Relaxed structures: Im-3m Li(100) on Fd-3m SrPd2(100)

13 cells of Li(100) on 5 of SrPd2(100), with [032] along [01-3]; the film is strained by −1.1% and −1.1% in the plane and +2.1% along its normal. The learned potential PET-MAD placed the film on the substrate, for up to three pairs of terminations. DFT then relaxed up to 6 Å on each side of the interface, with the rest of the substrate held and the rest of the film rigid, and the same atoms of each slab alone.

The interface (Li91Pd60Sr30), relaxed in r2SCAN+rVV10:
181
Lattice="5.5391 11.0782 0 -11.0782 5.5391 0 0 0 35.84" pbc="T T F"
Sr -0.002 0.005 6.695
Sr -5.541 5.544 6.695
Sr -0.002 5.544 6.695
Sr -5.541 11.083 6.695
Sr -0.002 11.083 6.695
Pd -4.115 2.771 7.79
Pd -1.429 2.77 7.793
Pd -9.654 8.31 7.79
Pd -6.968 8.309 7.793
Pd -4.115 8.31 7.79
Pd -1.429 8.309 7.793
Pd 1.424 8.31 7.79
Pd 4.11 8.309 7.793
Pd -4.115 13.849 7.79
Pd -1.429 13.848 7.793
Sr -8.311 5.542 8.837
Sr -2.772 5.542 8.837
Sr 2.768 5.542 8.837
Sr -2.772 11.081 8.837
Sr 2.768 11.081 8.837
Pd 0.001 1.378 9.679
Pd -5.537 4.167 9.677
Pd 0.002 4.167 9.677
Pd -5.539 6.917 9.679
Pd 0.001 6.917 9.679
Pd -5.537 9.707 9.677
Pd 0.002 9.707 9.677
Pd -5.539 12.456 9.679
Pd 0.001 12.456 9.679
Pd -5.537 15.246 9.677
Sr -2.77 2.772 10.722
Sr -8.309 8.312 10.722
Sr -2.77 8.312 10.722
Sr 2.769 8.312 10.722
Sr -2.77 13.851 10.722
Pd -9.694 5.541 11.664
Pd -6.922 5.542 11.664
Pd -4.155 5.541 11.664
Pd -1.383 5.542 11.664
Pd 1.384 5.541 11.664
Pd -6.922 11.081 11.664
Pd -4.155 11.08 11.664
Pd -1.383 11.081 11.664
Pd 1.384 11.08 11.664
Pd 4.156 11.081 11.664
Sr -5.559 2.785 12.634
Sr 0.019 2.769 12.628
Sr -5.54 8.303 12.638
Sr -0.001 8.307 12.617
Sr -5.541 13.847 12.626
Pd -2.778 4.166 13.581
Pd -2.76 6.934 13.591
Pd 2.755 6.899 13.608
Pd -8.312 9.68 13.648
Pd -2.749 9.718 13.606
Pd 2.755 9.682 13.59
Pd -2.751 12.484 13.642
Pd 2.761 12.456 13.584
Pd -8.297 4.17 13.651
Pd -8.317 6.921 13.66
Sr -0.005 11.083 14.55
Sr -0.008 0.006 14.564
Sr -5.56 5.538 14.606
Sr 0.016 5.533 14.558
Sr -5.537 11.075 14.576
Pd -4.16 2.77 15.491
Pd -1.387 2.781 15.469
Pd -4.079 8.339 15.533
Pd 1.371 8.278 15.547
Pd 4.082 8.281 15.53
Pd -4.214 13.878 15.532
Pd -6.869 8.297 15.589
Pd -1.37 8.329 15.552
Pd -9.67 8.296 15.696
Pd -1.426 13.903 15.723
Sr -2.745 5.58 16.455
Sr 2.725 11.017 16.474
Sr -2.7 11.168 16.536
Sr -8.35 5.58 16.599
Sr -8.352 10.981 16.576
Pd -5.682 12.431 17.445
Pd -0.244 1.371 17.501
Pd -0.199 4.156 17.54
Pd -5.279 6.945 17.529
Pd -0.008 6.908 17.512
Pd 0.006 9.645 17.544
Pd -5.314 9.74 17.494
Pd 0.181 12.419 17.502
Pd -5.739 15.243 17.479
Pd -5.297 4.141 17.578
Li -2.725 2.773 17.651
Li -2.533 8.348 17.991
Li 2.555 8.253 17.958
Li -3.746 13.914 17.988
Li -7.194 8.353 18.12
Li -9.693 8.195 18.689
Li -1.336 13.788 18.798
Li -6.736 5.649 19.253
Li -1.388 5.738 19.405
Li 1.253 11 19.436
Li 4.195 11.112 19.403
Li -4.246 11.275 19.361
Li -6.823 11.015 19.537
Li -6.006 13.734 19.527
Li 1.224 5.33 19.617
Li -9.905 5.408 19.618
Li -4.147 5.595 19.557
Li -1.336 10.891 19.617
Li -4.407 2.588 19.651
Li -1.069 2.92 19.743
Li 0.104 8.185 19.7
Li -4.913 8.473 19.7
Li -7.777 7.681 20.854
Li 2.762 9.09 20.883
Li -3.26 13.781 20.919
Li -6.164 4.192 21.329
Li -2.395 8.407 21.69
Li -3.284 3.883 22.029
Li -0.861 12.617 22.038
Li 0.781 2.642 22.065
Li 2.241 6.783 22.084
Li 3.364 11.921 22.05
Li -0.674 5.544 22.189
Li -5.251 6.837 22.224
Li -6.932 9.867 22.225
Li -4.076 11.242 22.185
Li -8.572 5.263 22.276
Li 0.481 9.989 22.257
Li -5.796 14.459 22.306
Li -1.324 3.116 24.07
Li -6.011 4.394 24.07
Li 1.658 4.82 24.07
Li -10.698 5.673 24.07
Li -3.029 6.099 24.07
Li -7.716 7.377 24.07
Li -0.046 7.803 24.07
Li -4.733 9.081 24.07
Li 2.937 9.507 24.07
Li -1.75 10.786 24.07
Li -6.437 12.064 24.07
Li 1.232 12.49 24.07
Li -3.455 13.768 24.07
Li 1.017 2.48 25.789
Li -3.67 3.758 25.789
Li -8.357 5.037 25.789
Li -0.688 5.463 25.789
Li -5.374 6.741 25.789
Li 2.295 7.167 25.789
Li -2.392 8.445 25.789
Li -7.079 9.724 25.789
Li 0.591 10.15 25.789
Li -4.096 11.428 25.789
Li 3.573 11.854 25.789
Li -1.114 13.132 25.789
Li -5.801 14.411 25.789
Li -1.327 3.125 27.512
Li -6.014 4.403 27.512
Li 1.655 4.829 27.512
Li -10.701 5.681 27.512
Li -3.032 6.107 27.512
Li -7.719 7.386 27.512
Li -0.049 7.812 27.512
Li -4.736 9.09 27.512
Li 2.933 9.516 27.512
Li -1.753 10.794 27.512
Li -6.44 12.073 27.512
Li 1.229 12.499 27.512
Li -3.458 13.777 27.512
Li 1.012 2.487 29.396
Li -3.675 3.766 29.396
Li -8.361 5.044 29.396
Li -0.692 5.47 29.396
Li -5.379 6.748 29.396
Li 2.291 7.174 29.396
Li -2.396 8.453 29.396
Li -7.083 9.731 29.396
Li 0.586 10.157 29.396
Li -4.101 11.435 29.396
Li 3.569 11.861 29.396
Li -1.118 13.14 29.396
Li -5.805 14.418 29.396

The strained slab of Im-3m Li(100) alone (Li91), relaxed in r2SCAN+rVV10:
91
Lattice="5.5391 11.0782 0 -11.0782 5.5391 0 0 0 24" pbc="T T F"
Li 1.019 2.489 6.674
Li -3.668 3.767 6.674
Li -8.355 5.045 6.674
Li -0.685 5.471 6.674
Li -5.372 6.75 6.674
Li 2.297 7.176 6.674
Li -2.39 8.454 6.674
Li -7.077 9.732 6.674
Li 0.593 10.158 6.674
Li -4.094 11.437 6.674
Li 3.576 11.863 6.674
Li -1.111 13.141 6.674
Li -5.798 14.419 6.674
Li -1.321 3.126 8.558
Li -6.008 4.404 8.558
Li 1.662 4.83 8.558
Li -10.695 5.683 8.558
Li -3.025 6.109 8.558
Li -7.712 7.387 8.558
Li -0.043 7.813 8.558
Li -4.73 9.091 8.558
Li 2.94 9.517 8.558
Li -1.747 10.796 8.558
Li -6.434 12.074 8.558
Li 1.236 12.5 8.558
Li -3.451 13.778 8.558
Li 1.024 2.482 10.282
Li -3.663 3.76 10.282
Li -8.35 5.038 10.282
Li -0.68 5.465 10.282
Li -5.367 6.743 10.282
Li 2.303 7.169 10.282
Li -2.385 8.447 10.282
Li -7.071 9.726 10.282
Li 0.598 10.152 10.282
Li -4.089 11.43 10.282
Li 3.581 11.856 10.282
Li -1.106 13.134 10.282
Li -5.793 14.412 10.282
Li -1.318 3.118 12
Li -6.005 4.396 12
Li 1.665 4.822 12
Li -10.692 5.674 12
Li -3.022 6.1 12
Li -7.709 7.379 12
Li -0.039 7.805 12
Li -4.726 9.083 12
Li 2.943 9.509 12
Li -1.744 10.787 12
Li -6.431 12.066 12
Li 1.239 12.492 12
Li -3.448 13.77 12
Li 1.024 2.482 13.72
Li -3.663 3.76 13.72
Li -8.35 5.038 13.72
Li -0.681 5.465 13.72
Li -5.368 6.743 13.72
Li 2.302 7.169 13.72
Li -2.385 8.447 13.72
Li -7.072 9.725 13.72
Li 0.597 10.152 13.72
Li -4.09 11.43 13.72
Li 3.58 11.856 13.72
Li -1.107 13.134 13.72
Li -5.794 14.412 13.72
Li -1.321 3.127 15.442
Li -6.008 4.405 15.442
Li 1.662 4.831 15.442
Li -10.695 5.683 15.442
Li -3.025 6.109 15.442
Li -7.712 7.388 15.442
Li -0.043 7.814 15.442
Li -4.73 9.092 15.442
Li 2.94 9.518 15.442
Li -1.747 10.796 15.442
Li -6.434 12.075 15.442
Li 1.236 12.501 15.442
Li -3.451 13.779 15.442
Li 1.019 2.489 17.326
Li -3.668 3.768 17.326
Li -8.355 5.046 17.326
Li -0.685 5.472 17.326
Li -5.372 6.75 17.326
Li 2.297 7.176 17.326
Li -2.39 8.454 17.326
Li -7.077 9.733 17.326
Li 0.593 10.159 17.326
Li -4.094 11.437 17.326
Li 3.576 11.863 17.326
Li -1.111 13.142 17.326
Li -5.798 14.42 17.326

The interface (Li91Pd60Sr30), relaxed in r2SCAN+rVV10:
181
Lattice="5.5391 11.0782 0 -11.0782 5.5391 0 0 0 35.84" pbc="T T F"
Pd -4.107 2.768 6.629
Pd -9.646 8.307 6.629
Pd -4.107 8.307 6.629
Pd 1.433 8.307 6.629
Pd -4.107 13.846 6.629
Sr -8.317 5.539 7.012
Sr -2.778 5.539 7.012
Sr 2.761 5.539 7.012
Sr -2.778 11.078 7.012
Sr 2.761 11.078 7.012
Pd -0.029 1.389 8.359
Pd -5.565 4.15 8.362
Pd -0.026 4.15 8.362
Pd -5.568 6.928 8.359
Pd -0.029 6.928 8.359
Pd -5.565 9.69 8.362
Pd -0.025 9.69 8.362
Pd -5.568 12.467 8.359
Pd -0.029 12.467 8.359
Pd -5.565 15.229 8.362
Sr -2.733 2.771 9.254
Sr -8.272 8.31 9.254
Sr -2.733 8.31 9.254
Sr 2.806 8.31 9.254
Sr -2.733 13.849 9.254
Pd -9.693 5.54 10.241
Pd -6.955 5.54 10.219
Pd -4.154 5.54 10.241
Pd -1.416 5.54 10.219
Pd 1.385 5.54 10.241
Pd -6.955 11.079 10.219
Pd -4.154 11.079 10.241
Pd -1.416 11.079 10.219
Pd 1.385 11.079 10.241
Pd 4.124 11.079 10.219
Sr -5.527 2.77 11.202
Sr 0.012 2.77 11.202
Sr -5.527 8.309 11.202
Sr 0.012 8.309 11.202
Sr -5.527 13.848 11.202
Pd -2.77 1.385 12.183
Pd -8.309 4.154 12.183
Pd -2.77 4.154 12.183
Pd -8.309 6.924 12.183
Pd -2.77 6.924 12.183
Pd 2.77 6.924 12.183
Pd -8.309 9.694 12.183
Pd -2.77 9.694 12.183
Pd 2.77 9.693 12.183
Pd -2.77 12.463 12.183
Sr -5.562 5.546 13.119
Sr -0.027 5.535 13.109
Sr -5.549 11.082 13.114
Sr -0.002 11.083 13.131
Sr 5.527 11.08 13.116
Pd -4.168 2.768 14.149
Pd 1.364 2.768 14.126
Pd -4.171 8.321 14.123
Pd -1.388 8.3 14.129
Pd 1.385 8.299 14.119
Pd -6.918 13.852 14.135
Pd -4.141 13.857 14.131
Pd -1.413 2.756 14.15
Pd -6.939 8.324 14.152
Pd -1.376 13.862 14.156
Sr -2.808 5.506 15.02
Sr 2.755 5.53 15
Sr -8.311 5.565 15.03
Sr -2.764 11.109 15.011
Sr 2.772 11.077 15.039
Pd -0.028 1.409 16.111
Pd -5.534 4.226 16.131
Pd -0.049 4.157 16.061
Pd 0.011 6.904 16.082
Pd -5.552 6.995 16.133
Pd -5.546 9.728 16.11
Pd 0.013 9.656 16.087
Pd -5.516 12.485 16.082
Pd -5.506 15.239 16.085
Pd 0.011 12.476 16.162
Sr -2.765 8.323 16.919
Sr 2.789 8.263 16.97
Sr -8.364 8.363 17.023
Sr -2.659 13.87 17.022
Sr -2.932 2.712 17.088
Li -1.259 5.521 17.944
Pd 1.432 5.489 18.04
Pd -9.542 5.566 17.951
Pd 1.519 10.888 18.003
Li -1.132 10.973 18.017
Pd -3.987 11.114 17.968
Pd -4.076 5.726 18.089
Li -6.863 5.868 18.098
Li 4.526 11.042 18.112
Li -6.685 11.158 18.078
Li -0.027 2.956 18.307
Li -5.309 13.835 18.328
Li 0.149 7.996 18.458
Li -5.316 8.587 18.513
Li -5.572 3.759 18.688
Li 0.616 12.46 19.653
Li 2.687 9.703 19.883
Li -2.926 9.726 19.977
Li -2.486 6.958 20.066
Li -2.331 12.548 20.103
Li -3.124 4.155 20.171
Li -8.561 4.53 20.181
Li 2.436 6.783 20.226
Li -9.916 6.997 20.17
Li -7.869 9.507 20.23
Li 0.084 5.039 20.251
Li -4.98 11.504 20.269
Li -2.135 1.13 20.385
Li -5.294 6.344 20.378
Li 0.099 9.884 20.508
Li -5.871 14.38 20.938
Li -6.019 3.78 21.912
Li -0.195 7.456 22.146
Li -4.959 8.875 22.088
Li -7.743 7.019 22.219
Li -1.248 3.05 22.251
Li 1.13 12.174 22.397
Li 1.589 4.473 22.547
Li -10.911 5.548 22.468
Li -1.902 10.617 22.478
Li -6.706 11.79 22.455
Li -3.598 13.481 22.482
Li -3.168 5.827 22.56
Li 2.708 9.226 22.555
Li 0.883 2.209 24.205
Li -3.804 3.487 24.205
Li -8.491 4.765 24.205
Li -0.822 5.191 24.205
Li -5.509 6.47 24.205
Li 2.161 6.896 24.205
Li -2.526 8.174 24.205
Li -7.213 9.452 24.205
Li 0.457 9.878 24.205
Li -4.23 11.156 24.205
Li 3.439 11.582 24.205
Li -1.248 12.861 24.205
Li -5.935 14.139 24.205
Li -1.463 2.851 25.924
Li -6.15 4.129 25.924
Li 1.519 4.555 25.924
Li -3.168 5.834 25.924
Li -7.854 7.112 25.924
Li -0.185 7.538 25.924
Li -4.872 8.816 25.924
Li 2.798 9.242 25.924
Li -1.889 10.521 25.924
Li -6.576 11.799 25.924
Li 1.093 12.225 25.924
Li -3.594 13.503 25.924
Li -5.298 16.486 25.924
Li 0.88 2.217 27.647
Li -3.807 3.496 27.647
Li -8.494 4.774 27.647
Li -0.825 5.2 27.647
Li -5.512 6.478 27.647
Li 2.158 6.904 27.647
Li -2.529 8.183 27.647
Li -7.216 9.461 27.647
Li 0.454 9.887 27.647
Li -4.234 11.165 27.647
Li 3.436 11.591 27.647
Li -1.251 12.87 27.647
Li -5.938 14.148 27.647
Li -1.468 2.858 29.531
Li -6.155 4.137 29.531
Li 1.515 4.563 29.531
Li -3.172 5.841 29.531
Li -7.859 7.119 29.531
Li -0.189 7.545 29.531
Li -4.876 8.824 29.531
Li 2.793 9.25 29.531
Li -1.894 10.528 29.531
Li -6.581 11.806 29.531
Li 1.089 12.232 29.531
Li -3.598 13.51 29.531
Li -5.302 16.493 29.531

The interface (Li91Pd60Sr30), relaxed in r2SCAN+rVV10:
181
Lattice="5.5391 11.0782 0 -11.0782 5.5391 0 0 0 35.84" pbc="T T F"
Pd -4.143 2.767 6.712
Pd -1.393 2.767 6.716
Pd -9.682 8.307 6.712
Pd -6.932 8.306 6.716
Pd -4.143 8.307 6.712
Pd -1.393 8.306 6.716
Pd 1.396 8.307 6.712
Pd 4.146 8.306 6.716
Pd -4.143 13.846 6.712
Pd -1.393 13.845 6.716
Sr -8.304 5.54 7.058
Sr -2.765 5.54 7.058
Sr -8.304 11.079 7.058
Sr -2.765 11.079 7.058
Sr 2.774 11.079 7.058
Pd 0.002 1.371 8.56
Pd -5.536 4.17 8.558
Pd 0.003 4.17 8.558
Pd -5.537 6.911 8.56
Pd 0.003 6.911 8.56
Pd -5.536 9.71 8.558
Pd 0.003 9.71 8.558
Pd -5.537 12.45 8.56
Pd 0.002 12.45 8.56
Pd -5.536 15.249 8.558
Sr -2.77 2.772 9.408
Sr -8.309 8.311 9.408
Sr -2.77 8.311 9.408
Sr 2.769 8.311 9.408
Sr -2.77 13.85 9.408
Pd -9.673 5.54 10.424
Pd -6.94 5.54 10.424
Pd -4.134 5.54 10.424
Pd -1.401 5.54 10.424
Pd 1.405 5.54 10.424
Pd -6.94 11.079 10.424
Pd -4.134 11.079 10.424
Pd -1.401 11.079 10.424
Pd 1.405 11.079 10.424
Pd 4.138 11.079 10.424
Sr -5.539 2.77 11.382
Sr 0 2.77 11.382
Sr -5.539 8.309 11.382
Sr 0 8.309 11.382
Sr -5.539 13.848 11.382
Pd -8.3 4.149 12.388
Pd -2.782 4.154 12.366
Pd -8.297 6.935 12.387
Pd -2.768 6.933 12.388
Pd 2.777 6.918 12.397
Pd -8.295 9.691 12.387
Pd -2.781 9.69 12.394
Pd 2.768 9.672 12.382
Pd -2.769 12.464 12.386
Pd 2.763 12.464 12.365
Sr -5.532 5.548 13.306
Sr 0.033 5.553 13.277
Sr -5.554 11.072 13.304
Sr -0.016 11.07 13.295
Sr -5.529 16.601 13.257
Pd -4.157 2.751 14.334
Pd -1.391 2.793 14.286
Pd 1.38 2.803 14.332
Pd -4.153 13.834 14.342
Pd -6.944 8.317 14.399
Pd -4.174 8.302 14.361
Pd -1.382 8.317 14.354
Pd 1.394 8.291 14.368
Pd -6.913 13.806 14.367
Pd -1.377 13.845 14.352
Sr -2.727 5.508 15.147
Sr 2.782 11.042 15.114
Sr -8.309 5.583 15.156
Sr -2.793 11.081 15.203
Sr -8.305 11.032 15.252
Pd -0.048 1.341 16.14
Pd -5.502 4.135 16.329
Pd -0.036 4.183 16.306
Pd 0.021 6.936 16.323
Pd 0.019 9.695 16.346
Pd 0.014 12.45 16.338
Pd -5.527 15.218 16.298
Pd -5.575 6.922 16.36
Pd -5.566 9.71 16.351
Pd -5.502 12.451 16.403
Sr -2.705 2.671 17.116
Sr -2.803 8.248 17.134
Sr -2.781 13.937 17.12
Sr 2.856 8.382 17.218
Sr -8.661 8.162 17.369
Li -4.186 5.492 18.161
Li 1.009 5.684 18.333
Li -1.25 11.07 18.281
Li 5.175 11.256 18.344
Li -6.623 5.417 18.388
Li 1.298 11.039 18.355
Li -6.776 11.132 18.361
Li -5.663 8.487 18.508
Li -0.07 8.34 18.594
Li 0.052 13.728 18.642
Li -5.377 13.697 18.746
Li -4.209 11.078 18.843
Li -0.568 3.759 18.945
Li -1.655 6.1 20.017
Li -9.244 4.92 20.087
Li -4.701 6.903 20.466
Li -7.355 7.091 20.485
Li -2.717 8.979 20.465
Li 4.035 9.531 20.468
Li -8.157 9.871 20.518
Li 2.985 12.249 20.471
Li -2.082 13.055 20.464
Li -3.962 4.012 20.6
Li 1.805 7.407 20.644
Li 0.666 2.123 20.669
Li 0.007 10.319 20.791
Li -6.618 12.249 21.683
Li -6.659 4.599 21.901
Li -5.446 9.324 21.899
Li 0.694 4.986 22.021
Li 0.493 12.771 22.121
Li -4.275 13.987 22.078
Li -1.77 3.373 22.184
Li -0.718 7.896 22.228
Li -2.579 11.037 22.313
Li -0.256 0.223 22.353
Li -3.46 6.227 22.546
Li 2.222 9.781 22.461
Li -8.483 7.609 22.689
Li 0.351 2.675 24.053
Li -4.336 3.954 24.053
Li -9.023 5.232 24.053
Li -1.353 5.658 24.053
Li -6.04 6.936 24.053
Li 1.629 7.362 24.053
Li -3.058 8.641 24.053
Li -7.745 9.919 24.053
Li -0.075 10.345 24.053
Li -4.762 11.623 24.053
Li 2.908 12.049 24.053
Li -1.779 13.328 24.053
Li -6.466 14.606 24.053
Li -0.29 0.335 25.772
Li -1.995 3.318 25.772
Li -6.682 4.596 25.772
Li 0.988 5.022 25.772
Li -3.699 6.301 25.772
Li -8.386 7.579 25.772
Li -0.717 8.005 25.772
Li -5.403 9.283 25.772
Li 2.266 9.709 25.772
Li -2.421 10.988 25.772
Li -7.108 12.266 25.772
Li 0.562 12.692 25.772
Li -4.125 13.97 25.772
Li 0.348 2.684 27.495
Li -4.339 3.963 27.495
Li -9.026 5.241 27.495
Li -1.356 5.667 27.495
Li -6.043 6.945 27.495
Li 1.626 7.371 27.495
Li -3.061 8.65 27.495
Li -7.748 9.928 27.495
Li -0.078 10.354 27.495
Li -4.765 11.632 27.495
Li 2.905 12.058 27.495
Li -1.782 13.337 27.495
Li -6.469 14.615 27.495
Li -0.295 0.343 29.379
Li -1.999 3.325 29.379
Li -6.686 4.604 29.379
Li 0.983 5.03 29.379
Li -3.704 6.308 29.379
Li -8.39 7.586 29.379
Li -0.721 8.012 29.379
Li -5.408 9.29 29.379
Li 2.262 9.717 29.379
Li -2.425 10.995 29.379
Li -7.112 12.273 29.379
Li 0.557 12.699 29.379
Li -4.13 13.977 29.379
